Relaxed crystal structures

RbKMg2H6 (P4/mmm), relaxed in HSE06:
{"group": "P4/mmm", "cell": {"a": 4.052, "c": 8.104}, "sites": [["Rb", "1a", 0, 0, 0], ["K", "1b", 0, 0, 0.5], ["Mg", "2h", 0.5, 0.5, 0.2548], ["H", "1c", 0.5, 0.5, 0], ["H", "1d", 0.5, 0.5, 0.5], ["H", "4i", 0, 0.5, 0.2556]]}

KNaMgH4 (I4mm), relaxed in HSE06:
{"group": "I4mm", "cell": {"a": 3.904, "c": 12.99}, "sites": [["K", "2a", 0, 0, 0.357], ["Na", "2a", 0, 0, 0.6435], ["Mg", "2a", 0, 0, 0.0096], ["H", "4b", 0, 0.5, 0.0115], ["H", "2a", 0, 0, 0.1599], ["H", "2a", 0, 0, 0.8525]]}

KMgH2(BH4) (Cm), relaxed in HSE06:
{"group": "Cm", "cell": {"a": 5.554, "b": 5.618, "c": 6.284, "beta": 88.37}, "sites": [["K", "2a", 0.5, 0, 0.64], ["Mg", "2a", -0.0147, 0, 0.0168], ["B", "2a", -0.0221, 0, 0.3958], ["H", "4b", 0.239, 0.2512, 0.9359], ["H", "2a", 0.012, 0, 0.5869], ["H", "2a", 0.1717, 0, 0.301], ["H", "4b", 0.8649, 0.1754, 0.3463]]}

KMgH3 (R-3), relaxed in HSE06:
{"group": "R-3", "cell": {"a": 5.46, "c": 17.214}, "sites": [["K", "6c", 0, 0, 0.3687], ["Mg", "6c", 0, 0, 0.1622], ["H", "18f", 0.3256, 0.0727, 0.2324]]}

KLiMg2H6 (P-31m), relaxed in HSE06:
{"group": "P-31m", "cell": {"a": 5.102, "c": 6.246}, "sites": [["K", "1a", 0, 0, 0], ["Li", "1b", 0, 0, 0.5], ["Mg", "2d", "1/3", "2/3", 0.5], ["H", "6k", 0.3373, 0, 0.3392]]}

KLiMg2H6 (P312), relaxed in HSE06:
{"group": "P312", "cell": {"a": 5.1, "c": 6.494}, "sites": [["K", "1c", "1/3", "2/3", 0], ["Li", "1b", 0, 0, 0.5], ["Mg", "1d", "1/3", "2/3", 0.5], ["Mg", "1f", "2/3", "1/3", 0.5], ["H", "6l", 0.3407, -0.003, 0.3423]]}

KLiMg2H6 (P-31m), relaxed in r2SCAN:
{"group": "P-31m", "cell": {"a": 5.108, "c": 6.229}, "sites": [["K", "1a", 0, 0, 0], ["Li", "1b", 0, 0, 0.5], ["Mg", "2d", "1/3", "2/3", 0.5], ["H", "6k", 0.3383, 0, 0.3394]]}

KMgAlH6 (P312), relaxed in HSE06:
{"group": "P312", "cell": {"a": 4.902, "c": 5.697}, "sites": [["K", "1a", 0, 0, 0], ["Mg", "1d", "1/3", "2/3", 0.5], ["Al", "1f", "2/3", "1/3", 0.5], ["H", "6l", 0.3889, 0.0289, 0.3229]]}

KNaMg2H6 (P-31m), relaxed in HSE06:
{"group": "P-31m", "cell": {"a": 5.32, "c": 6.322}, "sites": [["K", "1a", 0, 0, 0], ["Na", "1b", 0, 0, 0.5], ["Mg", "2d", "1/3", "2/3", 0.5], ["H", "6k", 0.3638, 0, 0.3334]]}

KLiMg2H6 (C2/m), relaxed in HSE06:
{"group": "C2/m", "cell": {"a": 5.118, "b": 8.867, "c": 6.73, "beta": 110.48}, "sites": [["K", "2c", 0, 0, 0.5], ["Li", "2b", 0, 0.5, 0], ["Mg", "4g", 0, 0.1674, 0], ["H", "4i", 0.2277, 0, 0.1671], ["H", "8j", 0.2425, 0.3326, 0.1564]]}
